Relaxed structures from a DFT study of Cr on In's site in In2O3 (Ia-3)

They can include metastable forms and reference structures, such as a clean host or a free molecule. Learned potentials proposed many of the starting structures, and made any amorphous part.

A periodic cell (CrIn63O96, charge +2, net moment 1 μB), relaxed in HSE06:
160
Lattice="-10.1395 0 10.1395 -10.1395 0 -10.1395 0 -10.1395 -10.1395" pbc="T T T"
In -10.49 -10.102 -17.751
O -8.952 -9.018 -16.774
O -11.722 -8.924 -16.339
In -10.126 -7.593 -15.537
In -7.605 -9.802 -15.209
O -13.651 -8.939 -14.087
O -9.025 -8.582 -14.01
O -11.259 -6.63 -14.011
O -6.259 -9.018 -13.644
In -4.72 -10.102 -12.667
In -12.673 -7.602 -12.665
In -7.614 -7.601 -12.686
In -10.477 -5.07 -12.674
O -11.324 -9.025 -11.705
O -8.946 -6.189 -11.7
O -6.181 -6.632 -11.363
O -14.09 -8.577 -11.332
O -3.893 -8.594 -11.312
O -11.705 -6.247 -11.251
O -11.259 -3.484 -11.333
O -8.548 -8.946 -11.237
In -10.138 -7.608 -10.478
Cr -2.535 -9.923 -10.139
In -12.675 -9.804 -10.139
In -7.605 -5.415 -10.143
In -12.675 -4.711 -10.139
In -5.061 -7.585 -9.872
In -15.212 -7.608 -9.801
In -10.116 -2.549 -9.816
O -11.805 -1.048 -9.175
O -6.495 -8.957 -9.028
O -16.802 -8.946 -9.041
O -1.178 -8.594 -8.966
O -3.507 -6.343 -9.031
O -13.644 -6.247 -9.027
O -8.573 -3.885 -9.022
O -3.629 -9.368 -8.919
O -11.26 -8.577 -8.946
O -9.009 -6.648 -8.938
O -14.09 -3.484 -8.945
O -14.026 -9.025 -8.573
O -16.404 -6.189 -8.578
O -6.248 -6.2 -8.595
O -11.33 -3.876 -8.577
O -9.008 -1.127 -8.588
In -17.735 -7.601 -7.592
In -12.677 -7.602 -7.613
In -7.578 -7.601 -7.6
In -2.461 -7.554 -7.611
In -14.872 -5.07 -7.604
In -9.795 -5.066 -7.604
In -4.738 -5.082 -7.592
In -12.699 -2.519 -7.607
In -7.61 -2.539 -7.598
O -14.014 -1.07 -6.663
O -8.921 -9.023 -6.635
O -11.333 -6.171 -6.637
O -1.179 -6.161 -6.621
O -16.406 -3.955 -6.638
O -6.269 -3.961 -6.63
O -16.325 -8.582 -6.269
O -6.142 -8.596 -6.29
O -3.935 -6.671 -6.291
O -14.091 -6.63 -6.267
O -9.033 -3.501 -6.268
O -11.271 -1.542 -6.324
O -11.698 -8.939 -6.191
O -18.709 -6.263 -6.178
O -8.571 -6.271 -6.181
O -13.649 -3.856 -6.191
O -3.512 -3.885 -6.173
O -6.639 -1.199 -6.186
In -10.142 -7.607 -5.415
In -15.215 -2.537 -5.41
In -5.067 -2.531 -5.396
In -7.605 -9.803 -5.069
In -12.676 -5.406 -5.082
In -2.534 -5.406 -5.057
In -17.745 -4.726 -5.069
In -7.605 -4.728 -5.069
In -12.677 -0.326 -5.067
In -15.223 -7.593 -4.741
In -5.068 -7.607 -4.724
In -10.143 -2.531 -4.743
O -16.78 -6.263 -3.961
O -6.639 -6.271 -3.957
O -11.698 -3.885 -3.965
O -8.571 -1.199 -3.953
O -13.627 -8.924 -3.939
O -1.561 -3.856 -3.948
O -16.323 -3.501 -3.877
O -6.176 -3.501 -3.871
O -14.09 -1.562 -3.89
O -9.068 -8.596 -3.848
O -11.275 -6.671 -3.847
O -3.939 -1.542 -3.815
O -6.289 -9.023 -3.504
O -14.032 -6.161 -3.518
O -3.877 -6.171 -3.502
O -19.083 -3.955 -3.501
O -8.941 -3.961 -3.509
O -11.331 -1.123 -3.528
In -12.749 -7.554 -2.527
In -7.632 -7.601 -2.539
In -15.562 -5.053 -2.545
In -10.472 -5.082 -2.546
In -5.415 -5.066 -2.534
In -17.726 -2.543 -2.539
In -12.674 -2.546 -2.543
In -7.6 -2.539 -2.541
In -2.511 -2.519 -2.532
In -14.87 0.001 -2.533
In -9.793 -0.007 -2.532
O -14.005 -3.972 -1.559
O -3.88 -3.876 -1.562
O -16.41 -1.102 -1.559
O -6.202 -1.127 -1.551
O -8.962 -6.2 -1.544
O -11.581 -9.368 -1.22
O -6.201 -6.648 -1.201
O -11.252 -3.542 -1.199
O -19.142 -1.584 -1.196
O -9.006 -1.57 -1.197
O -8.715 -8.957 -1.11
O -11.703 -6.342 -1.108
O -16.769 -3.875 -1.11
O -6.637 -3.885 -1.116
O -13.642 -1.208 -1.12
O -3.405 -1.048 -0.964
In -10.149 -7.585 -0.266
In -15.207 -2.539 -0.334
In -5.094 -2.549 -0.323
In -7.605 -5.415 0.005
In -12.675 -4.743 0
In -17.758 -0.345 0.003
In -7.592 -0.345 -0.003
In -10.142 -2.539 0.335
O -8.581 -3.875 1.111
O -11.707 -1.207 1.121
O -9.029 -6.632 1.224
O -14.098 -3.542 1.2
O -16.344 -1.57 1.198
O -6.208 -1.584 1.197
O -11.345 -3.972 1.56
O -8.94 -1.102 1.56
In -9.787 -5.053 2.545
In -12.675 -2.546 2.543
In -7.623 -2.543 2.54
In -5.433 -0.055 2.528
In -15.557 -0.007 2.533
In -10.479 0.001 2.534
O -14.019 -1.123 3.529
O -9.027 -3.502 3.878
O -11.26 -1.562 3.891
O -6.639 -1.207 3.958
In -12.673 -0.326 5.067
In -10.135 -2.537 5.411
O -8.571 -1.207 6.183
O -11.336 -1.07 6.664
In -9.777 -0.055 7.613

A periodic cell (CrIn63O96, charge +1, net moment 2 μB), relaxed in HSE06:
160
Lattice="-10.1395 0 10.1395 -10.1395 0 -10.1395 0 -10.1395 -10.1395" pbc="T T T"
O -8.944 -9.029 -16.772
O -11.707 -8.942 -16.328
In -10.14 -7.603 -15.55
In -7.597 -9.795 -15.21
O -13.642 -8.942 -14.09
O -9.009 -8.572 -14.014
O -11.252 -6.622 -14.012
O -6.216 -9.018 -13.655
In -9.792 -10.137 -12.674
In -12.674 -7.601 -12.669
In -7.598 -7.602 -12.674
In -10.477 -5.065 -12.67
O -11.329 -9.022 -11.685
O -8.943 -6.184 -11.702
O -3.943 -8.586 -11.381
O -11.261 -3.479 -11.352
O -8.57 -8.942 -11.256
O -14.09 -8.578 -11.325
O -6.18 -6.638 -11.337
O -11.701 -6.259 -11.249
In -10.143 -7.608 -10.468
In -12.676 -9.805 -10.139
In -2.534 -9.805 -10.14
In -7.605 -5.412 -10.139
In -12.679 -4.727 -10.141
In -15.214 -7.604 -9.796
In -5.067 -7.608 -9.811
In -10.139 -2.535 -9.796
O -16.773 -8.94 -9.019
O -6.641 -8.942 -9.023
O -1.12 -8.578 -8.954
O -13.646 -6.276 -9.018
O -3.509 -6.259 -9.03
O -8.573 -3.872 -9.024
O -11.703 -1.2 -9.021
O -11.267 -8.586 -8.898
O -9.03 -6.638 -8.942
O -14.093 -3.505 -8.949
O -14.017 -9.05 -8.563
O -3.881 -9.022 -8.593
O -16.407 -6.182 -8.572
O -6.268 -6.184 -8.577
O -11.334 -3.969 -8.572
O -8.931 -1.116 -8.577
In -15.538 -10.117 -7.576
In -5.418 -10.137 -7.605
In -17.754 -7.6 -7.609
In -12.699 -7.635 -7.588
In -7.612 -7.602 -7.605
In -2.537 -7.601 -7.61
In -14.87 -5.07 -7.608
In -9.798 -5.078 -7.601
In -4.733 -5.065 -7.609
In -12.675 -2.539 -7.602
In -7.588 -2.535 -7.608
In -10.482 -0.002 -7.605
O -8.995 -9.018 -6.624
O -11.334 -6.256 -6.632
O -1.202 -6.18 -6.633
O -16.408 -3.951 -6.634
O -6.253 -3.941 -6.625
O -14.022 -1.118 -6.638
O -16.336 -8.564 -6.266
O -6.201 -8.572 -6.265
O -14.093 -6.65 -6.263
O -3.958 -6.622 -6.267
O -9.017 -3.498 -6.268
O -11.258 -1.568 -6.263
O -18.719 -6.257 -6.184
O -8.578 -6.261 -6.181
O -13.644 -3.89 -6.184
O -3.511 -3.845 -6.182
O -6.566 -1.188 -6.183
O -11.803 -9.091 -6.062
In -10.141 -7.618 -5.4
In -15.213 -2.535 -5.412
In -5.047 -2.526 -5.381
In -7.613 -9.795 -5.069
In -12.675 -5.429 -5.07
In -2.535 -5.407 -5.07
In -17.751 -4.721 -5.069
In -7.599 -4.721 -5.07
In -12.675 -0.342 -5.07
In -15.209 -7.618 -4.74
In -5.07 -7.603 -4.729
In -10.137 -2.535 -4.727
O -13.547 -9.091 -4.078
O -16.772 -6.261 -3.958
O -6.63 -6.257 -3.955
O -11.706 -3.89 -3.955
O -1.559 -3.845 -3.958
O -8.56 -1.192 -3.962
O -9.014 -8.564 -3.874
O -11.257 -6.65 -3.876
O -16.332 -3.498 -3.871
O -6.165 -3.488 -3.863
O -14.092 -1.568 -3.876
O -3.853 -1.519 -3.944
O -6.266 -9.029 -3.507
O -14.015 -6.255 -3.507
O -3.869 -6.18 -3.506
O -8.941 -3.951 -3.506
O -19.096 -3.941 -3.514
O -11.327 -1.118 -3.501
In -9.812 -10.117 -2.563
In -12.651 -7.635 -2.551
In -2.543 -2.53 -2.558
In -4.7 -0.024 -2.56
In -7.596 -7.6 -2.53
In -15.551 -5.078 -2.539
In -10.48 -5.07 -2.531
In -5.411 -5.071 -2.532
In -17.761 -2.535 -2.531
In -12.674 -2.539 -2.538
In -7.604 -2.534 -2.53
In -14.868 -0.002 -2.535
O -11.332 -9.05 -1.576
O -8.942 -6.182 -1.567
O -14.015 -3.969 -1.568
O -3.873 -3.947 -1.577
O -16.418 -1.116 -1.562
O -6.249 -1.115 -1.579
O -6.181 -6.634 -1.194
O -11.256 -3.505 -1.191
O -9.02 -1.562 -1.19
O -19.199 -1.548 -1.217
O -8.577 -8.94 -1.12
O -11.704 -6.276 -1.121
O -16.777 -3.872 -1.115
O -6.634 -3.874 -1.114
O -13.646 -1.2 -1.118
O -3.489 -1.201 -1.134
In -10.136 -7.604 -0.343
In -15.211 -2.535 -0.343
In -5.071 -2.536 -0.345
In -7.605 -5.41 0
In -12.671 -4.727 0.001
In -17.745 -0.332 0
In -7.605 -0.342 0
In -10.139 -2.536 0.345
O -8.576 -3.874 1.114
O -11.721 -1.201 1.134
O -9.029 -6.634 1.195
O -14.089 -3.479 1.213
O -6.19 -1.562 1.19
O -16.29 -1.547 1.217
O -11.337 -3.947 1.577
O -8.961 -1.115 1.579
In -9.799 -5.071 2.532
In -7.606 -2.534 2.53
In -12.667 -2.53 2.558
In -10.511 -0.024 2.56
O -13.858 -0.945 3.71
O -9.045 -3.488 3.863
O -11.357 -1.519 3.944
O -6.65 -1.192 3.962
Cr -12.675 -0.313 5.07
In -10.163 -2.526 5.381
O -8.644 -1.188 6.183
O -11.491 -0.945 6.43

A periodic cell (CrIn63O96, net moment 3 μB), relaxed in HSE06:
160
Lattice="-10.1395 0 10.1395 -10.1395 0 -10.1395 0 -10.1395 -10.1395" pbc="T T T"
In -10.522 -10.103 -17.766
O -8.971 -9.028 -16.781
O -11.805 -8.891 -16.415
In -10.176 -7.627 -15.59
In -7.615 -9.795 -15.209
O -13.637 -8.95 -14.085
O -9.036 -8.574 -14.027
O -11.252 -6.642 -14.04
O -6.265 -9.025 -13.64
In -9.797 -10.138 -12.676
In -12.675 -7.603 -12.679
In -7.605 -7.605 -12.674
In -10.484 -5.07 -12.684
O -11.332 -9.02 -11.705
O -8.945 -6.184 -11.708
O -8.569 -8.944 -11.253
O -14.092 -8.572 -11.332
O -3.959 -8.567 -11.308
O -6.174 -6.636 -11.321
O -11.706 -6.26 -11.267
O -11.255 -3.501 -11.334
In -10.137 -7.603 -10.486
In -12.674 -9.794 -10.14
In -2.558 -9.758 -10.103
In -7.596 -5.414 -10.139
In -12.673 -4.723 -10.142
In -15.21 -7.605 -9.794
In -5.034 -7.582 -9.757
In -10.14 -2.525 -9.795
O -16.776 -8.947 -9.019
O -6.607 -8.942 -9.022
O -13.64 -6.263 -9.026
O -8.571 -3.875 -9.024
O -11.713 -1.169 -9.028
O -11.253 -8.57 -8.946
O -1.206 -8.475 -8.891
O -9.012 -6.636 -8.948
O -3.405 -6.318 -8.933
O -14.09 -3.503 -8.947
O -14.017 -9.026 -8.569
O -16.403 -6.187 -8.571
O -6.239 -6.181 -8.567
O -11.331 -3.942 -8.573
O -8.958 -1.104 -8.573
O -3.822 -8.934 -8.474
In -5.392 -10.117 -7.596
In -17.749 -7.605 -7.603
In -12.675 -7.605 -7.604
In -7.601 -7.604 -7.606
Cr -2.536 -7.605 -7.604
In -14.865 -5.069 -7.605
In -9.794 -5.067 -7.606
In -4.689 -5.106 -7.582
In -12.673 -2.53 -7.604
In -7.605 -2.535 -7.604
O -1.249 -6.275 -6.734
O -8.947 -9.022 -6.637
O -11.333 -6.183 -6.639
O -16.407 -3.957 -6.635
O -6.252 -3.966 -6.635
O -14.02 -1.124 -6.642
O -16.338 -8.574 -6.26
O -6.194 -8.566 -6.259
O -3.865 -6.735 -6.318
O -14.096 -6.64 -6.263
O -9.026 -3.499 -6.265
O -11.257 -1.536 -6.267
O -11.71 -8.946 -6.183
O -18.743 -6.267 -6.187
O -8.574 -6.262 -6.189
O -13.642 -3.877 -6.187
O -3.498 -3.901 -6.181
O -6.639 -1.195 -6.184
In -10.14 -7.604 -5.414
In -15.213 -2.536 -5.413
In -5.07 -2.545 -5.413
In -7.606 -9.796 -5.066
In -2.513 -5.451 -5.105
In -12.676 -5.415 -5.069
In -17.754 -4.731 -5.074
In -7.603 -4.726 -5.071
In -12.684 -0.322 -5.092
In -15.213 -7.606 -4.723
In -5.047 -7.613 -4.747
In -10.144 -2.525 -4.73
O -16.781 -6.265 -3.956
O -6.627 -6.269 -3.965
O -11.706 -3.872 -3.957
O -1.567 -3.888 -3.966
O -8.575 -1.196 -3.953
O -13.644 -8.949 -3.941
O -9.028 -8.573 -3.872
O -11.258 -6.637 -3.877
O -16.327 -3.508 -3.876
O -6.186 -3.504 -3.874
O -14.094 -1.564 -3.88
O -3.956 -1.569 -3.874
O -6.26 -9.023 -3.505
O -14.018 -6.19 -3.503
O -3.873 -6.187 -3.533
O -19.084 -3.954 -3.504
O -8.947 -3.953 -3.507
O -11.34 -1.104 -3.513
In -9.801 -10.135 -2.525
In -12.675 -7.606 -2.53
In -7.605 -7.605 -2.534
In -15.553 -5.071 -2.532
In -10.484 -5.066 -2.535
In -5.409 -5.074 -2.544
In -17.743 -2.533 -2.536
In -12.675 -2.535 -2.534
In -7.607 -2.537 -2.533
In -2.536 -2.535 -2.534
In -14.866 -0.003 -2.534
In -4.726 0 -2.525
O -8.951 -6.186 -1.564
O -14.01 -3.965 -1.556
O -3.875 -3.956 -1.57
O -16.403 -1.117 -1.562
O -6.266 -1.116 -1.565
O -11.337 -9.022 -1.536
O -6.183 -6.636 -1.197
O -11.256 -3.506 -1.189
O -19.164 -1.565 -1.195
O -9.023 -1.562 -1.193
O -8.583 -8.94 -1.104
O -11.713 -6.259 -1.123
O -16.775 -3.874 -1.116
O -6.632 -3.876 -1.117
O -13.644 -1.198 -1.112
O -3.504 -1.182 -1.103
In -10.163 -7.596 -0.321
In -15.206 -2.545 -0.339
In -5.069 -2.533 -0.343
In -7.605 -5.413 -0.003
In -12.666 -4.748 0.023
In -17.747 -0.343 0.002
In -7.596 -0.339 0.005
In -10.137 -2.534 0.344
O -8.576 -3.881 1.117
O -11.708 -1.193 1.118
O -9.017 -6.643 1.19
O -14.093 -3.534 1.198
O -16.324 -1.571 1.196
O -6.175 -1.556 1.2
O -11.33 -3.946 1.573
O -8.943 -1.112 1.566
In -9.818 -5.093 2.527
In -12.677 -2.539 2.535
In -7.605 -2.535 2.535
In -15.556 -0.003 2.537
In -10.485 0 2.536
O -14.019 -1.128 3.505
O -9.036 -3.513 3.871
O -11.26 -1.566 3.878
O -6.634 -1.189 3.954
In -12.677 -0.346 5.073
In -10.142 -2.537 5.413
O -8.578 -1.193 6.187
O -11.336 -1.114 6.641

A periodic cell (CrIn63O96, charge +2, net moment 1 μB), relaxed in DD-r2SCAN (23.2% exact exchange):
160
Lattice="-10.079 0 10.079 -10.079 0 -10.079 0 -10.079 -10.079" pbc="T T T"
In -10.426 -10.042 -17.645
O -8.897 -8.965 -16.676
O -11.653 -8.869 -16.242
In -10.068 -7.546 -15.445
In -7.56 -9.742 -15.118
O -13.568 -8.881 -14.006
O -8.974 -8.528 -13.925
O -11.189 -6.589 -13.926
O -6.223 -8.965 -13.56
In -14.782 -10.076 -12.597
In -4.694 -10.042 -12.591
In -12.598 -7.554 -12.59
In -7.57 -7.552 -12.611
In -10.415 -5.037 -12.599
O -11.259 -8.971 -11.636
O -8.89 -6.146 -11.631
O -14.009 -8.523 -11.267
O -6.139 -6.593 -11.298
O -11.191 -3.46 -11.268
O -8.497 -8.887 -11.168
O -3.864 -8.546 -11.238
O -11.636 -6.21 -11.181
In -10.077 -7.56 -10.415
Cr -2.52 -9.855 -10.078
In -12.599 -9.743 -10.078
In -7.559 -5.38 -10.083
In -12.599 -4.682 -10.078
In -5.031 -7.538 -9.81
In -10.057 -2.53 -9.758
In -15.121 -7.56 -9.742
O -11.735 -1.042 -9.12
O -16.701 -8.887 -8.989
O -6.461 -8.899 -8.978
O -3.486 -6.303 -8.98
O -13.563 -6.21 -8.976
O -8.521 -3.856 -8.972
O -3.614 -9.304 -8.853
O -11.19 -8.523 -8.89
O -1.177 -8.546 -8.92
O -8.958 -6.605 -8.883
O -14.008 -3.46 -8.889
O -13.94 -8.971 -8.521
O -6.213 -6.158 -8.544
O -16.309 -6.146 -8.526
O -11.264 -3.853 -8.525
O -8.952 -1.115 -8.537
In -10.417 -10.076 -7.56
In -12.601 -7.554 -7.567
In -7.534 -7.555 -7.556
In -2.455 -7.513 -7.567
In -14.784 -5.037 -7.558
In -9.737 -5.034 -7.56
In -12.622 -2.502 -7.56
In -7.565 -2.521 -7.553
In -17.629 -7.552 -7.546
In -4.71 -5.049 -7.548
O -8.867 -8.97 -6.595
O -11.268 -6.129 -6.598
O -1.176 -6.124 -6.585
O -16.31 -3.931 -6.599
O -6.234 -3.938 -6.591
O -13.926 -1.059 -6.622
O -6.102 -8.542 -6.255
O -3.917 -6.63 -6.255
O -11.198 -1.533 -6.286
O -11.63 -8.881 -6.151
O -16.224 -8.528 -6.232
O -14.01 -6.589 -6.231
O -13.566 -3.829 -6.15
O -8.982 -3.478 -6.233
O -18.598 -6.225 -6.138
O -8.519 -6.234 -6.143
O -3.491 -3.858 -6.134
O -6.6 -1.192 -6.146
In -10.08 -7.559 -5.383
In -15.123 -2.519 -5.378
In -5.038 -2.514 -5.363
In -12.601 -5.372 -5.05
In -7.56 -9.742 -5.039
In -2.519 -5.372 -5.028
In -17.639 -4.695 -5.039
In -7.56 -4.698 -5.039
In -12.6 -0.322 -5.035
In -5.039 -7.559 -4.695
In -15.131 -7.546 -4.712
In -10.082 -2.514 -4.715
O -13.546 -8.869 -3.915
O -16.679 -6.225 -3.94
O -6.6 -6.234 -3.935
O -11.629 -3.858 -3.944
O -1.554 -3.829 -3.928
O -16.223 -3.477 -3.852
O -14.008 -1.551 -3.864
O -8.519 -1.192 -3.932
O -9.017 -8.542 -3.823
O -11.203 -6.63 -3.823
O -6.138 -3.478 -3.845
O -3.922 -1.533 -3.792
O -6.253 -8.97 -3.483
O -13.943 -6.124 -3.493
O -3.852 -6.129 -3.48
O -18.968 -3.931 -3.479
O -8.886 -3.938 -3.487
O -11.264 -1.111 -3.505
In -7.585 -7.555 -2.522
In -12.664 -7.513 -2.511
In -15.467 -5.022 -2.53
In -10.41 -5.049 -2.531
In -5.382 -5.034 -2.518
In -17.622 -2.524 -2.524
In -12.598 -2.528 -2.526
In -7.554 -2.521 -2.524
In -2.498 -2.502 -2.518
In -9.735 -0.004 -2.516
O -13.919 -3.949 -1.551
O -3.856 -3.853 -1.553
O -16.315 -1.091 -1.55
O -8.906 -6.158 -1.534
O -6.168 -1.115 -1.541
O -11.505 -9.304 -1.225
O -6.161 -6.605 -1.195
O -11.182 -3.518 -1.193
O -19.033 -1.571 -1.192
O -8.955 -1.558 -1.191
O -8.659 -8.899 -1.1
O -11.634 -6.303 -1.098
O -6.598 -3.856 -1.106
O -16.669 -3.848 -1.102
O -13.561 -1.2 -1.11
O -3.385 -1.042 -0.958
In -10.089 -7.538 -0.268
In -15.117 -2.521 -0.332
In -5.063 -2.53 -0.32
In -7.561 -5.38 0.005
In -12.599 -4.714 0
In -17.652 -0.339 0.002
In -7.547 -0.339 -0.001
In -10.082 -2.521 0.333
O -8.53 -3.848 1.103
O -11.638 -1.199 1.111
O -8.981 -6.594 1.22
O -14.017 -3.518 1.194
O -16.244 -1.558 1.192
O -6.166 -1.571 1.193
O -11.279 -3.949 1.552
O -8.884 -1.091 1.551
In -9.731 -5.022 2.531
In -12.6 -2.528 2.527
In -7.577 -2.524 2.525
In -15.463 -0.004 2.517
In -5.396 -0.049 2.512
O -13.934 -1.111 3.506
O -8.976 -3.477 3.853
O -11.19 -1.551 3.865
O -6.598 -1.198 3.936
In -12.599 -0.322 5.036
In -10.076 -2.519 5.378
O -8.521 -1.198 6.144
O -11.273 -1.059 6.623
In -9.724 -0.049 7.568

A periodic cell (CrIn63O96, charge +1, net moment 2 μB), relaxed in DD-r2SCAN (23.2% exact exchange):
160
Lattice="-10.079 0 10.079 -10.079 0 -10.079 0 -10.079 -10.079" pbc="T T T"
O -8.889 -8.979 -16.672
O -11.638 -8.887 -16.227
In -10.08 -7.558 -15.456
In -7.553 -9.738 -15.119
O -13.561 -8.887 -14.009
O -8.959 -8.521 -13.929
O -11.183 -6.583 -13.926
O -6.183 -8.968 -13.573
In -9.735 -10.077 -12.598
In -12.598 -7.556 -12.594
In -7.553 -7.558 -12.598
In -10.414 -5.035 -12.594
O -11.264 -8.971 -11.617
O -8.888 -6.145 -11.632
O -14.009 -8.527 -11.26
O -3.925 -8.535 -11.313
O -6.141 -6.599 -11.271
O -11.191 -3.458 -11.286
O -8.518 -8.888 -11.186
O -11.632 -6.224 -11.179
In -10.082 -7.563 -10.405
In -12.6 -9.747 -10.079
In -2.52 -9.747 -10.078
In -7.56 -5.38 -10.079
In -12.604 -4.7 -10.08
In -5.038 -7.563 -9.752
In -15.123 -7.56 -9.738
In -10.078 -2.521 -9.737
O -16.673 -8.886 -8.968
O -6.602 -8.888 -8.971
O -13.563 -6.241 -8.967
O -3.488 -6.224 -8.978
O -8.521 -3.848 -8.972
O -11.635 -1.196 -8.97
O -1.111 -8.527 -8.897
O -8.979 -6.599 -8.886
O -14.012 -3.485 -8.892
O -11.195 -8.535 -8.844
O -13.931 -8.999 -8.513
O -3.856 -8.971 -8.54
O -16.311 -6.144 -8.52
O -6.232 -6.145 -8.524
O -11.269 -3.948 -8.52
O -8.877 -1.107 -8.525
In -5.385 -10.077 -7.559
In -17.648 -7.556 -7.563
In -7.567 -7.558 -7.559
In -2.522 -7.556 -7.563
In -14.782 -5.041 -7.562
In -9.741 -5.048 -7.554
In -4.706 -5.035 -7.563
In -12.6 -2.525 -7.556
In -7.544 -2.52 -7.561
In -10.419 -0.002 -7.559
In -15.444 -10.059 -7.532
In -12.622 -7.59 -7.543
O -8.937 -8.968 -6.584
O -11.269 -6.215 -6.593
O -1.197 -6.14 -6.594
O -16.313 -3.931 -6.594
O -6.218 -3.921 -6.585
O -13.936 -1.109 -6.598
O -16.235 -8.514 -6.231
O -6.161 -8.521 -6.229
O -14.011 -6.611 -6.228
O -3.937 -6.583 -6.231
O -8.967 -3.479 -6.232
O -11.188 -1.559 -6.227
O -18.608 -6.223 -6.145
O -8.527 -6.227 -6.14
O -13.562 -3.865 -6.144
O -3.489 -3.82 -6.142
O -6.53 -1.184 -6.143
O -11.73 -9.029 -6.026
In -10.081 -7.573 -5.367
In -15.122 -2.52 -5.379
In -5.018 -2.512 -5.349
In -7.567 -9.738 -5.038
In -12.599 -5.396 -5.039
In -2.521 -5.373 -5.039
In -17.645 -4.694 -5.039
In -7.554 -4.694 -5.039
In -12.6 -0.34 -5.039
In -15.118 -7.573 -4.711
In -5.04 -7.558 -4.701
In -10.077 -2.52 -4.699
O -13.469 -9.029 -4.052
O -11.188 -6.611 -3.851
O -16.672 -6.227 -3.938
O -6.591 -6.223 -3.933
O -11.637 -3.865 -3.934
O -1.552 -3.82 -3.936
O -14.011 -1.559 -3.851
O -3.832 -1.508 -3.919
O -8.51 -1.188 -3.94
O -8.964 -8.514 -3.848
O -16.232 -3.478 -3.846
O -6.125 -3.466 -3.836
O -6.231 -8.979 -3.485
O -13.93 -6.214 -3.485
O -3.844 -6.14 -3.484
O -18.981 -3.921 -3.493
O -8.886 -3.931 -3.484
O -11.263 -1.109 -3.48
In -9.755 -10.059 -2.546
In -12.577 -7.59 -2.535
In -7.551 -7.556 -2.515
In -15.458 -5.048 -2.524
In -10.417 -5.041 -2.516
In -5.378 -5.042 -2.515
In -17.655 -2.52 -2.517
In -12.599 -2.525 -2.522
In -7.56 -2.52 -2.514
In -2.526 -2.514 -2.541
In -14.78 -0.002 -2.519
In -4.675 -0.024 -2.543
O -11.268 -8.999 -1.565
O -8.888 -6.144 -1.558
O -13.93 -3.948 -1.558
O -3.848 -3.926 -1.567
O -16.322 -1.107 -1.553
O -6.215 -1.106 -1.569
O -6.142 -6.596 -1.189
O -11.187 -3.485 -1.186
O -8.97 -1.553 -1.185
O -19.087 -1.54 -1.211
O -8.526 -8.886 -1.11
O -11.636 -6.241 -1.111
O -6.595 -3.85 -1.103
O -16.678 -3.848 -1.106
O -13.564 -1.196 -1.108
O -3.469 -1.196 -1.125
In -10.076 -7.56 -0.34
In -15.121 -2.521 -0.341
In -5.04 -2.522 -0.342
In -7.56 -5.378 0
In -12.595 -4.7 0.002
In -17.639 -0.331 0
In -7.56 -0.34 0
In -10.08 -2.522 0.343
O -8.525 -3.85 1.104
O -11.651 -1.196 1.126
O -8.978 -6.596 1.19
O -14.008 -3.458 1.208
O -6.15 -1.553 1.186
O -16.191 -1.54 1.212
O -11.272 -3.926 1.568
O -8.905 -1.106 1.57
In -9.742 -5.042 2.516
In -12.594 -2.514 2.542
In -7.56 -2.52 2.515
In -10.445 -0.024 2.544
O -13.78 -0.938 3.682
O -8.995 -3.466 3.837
O -11.288 -1.508 3.92
O -6.61 -1.188 3.941
Cr -12.599 -0.31 5.04
In -10.102 -2.512 5.35
O -8.59 -1.184 6.144
O -11.419 -0.938 6.398
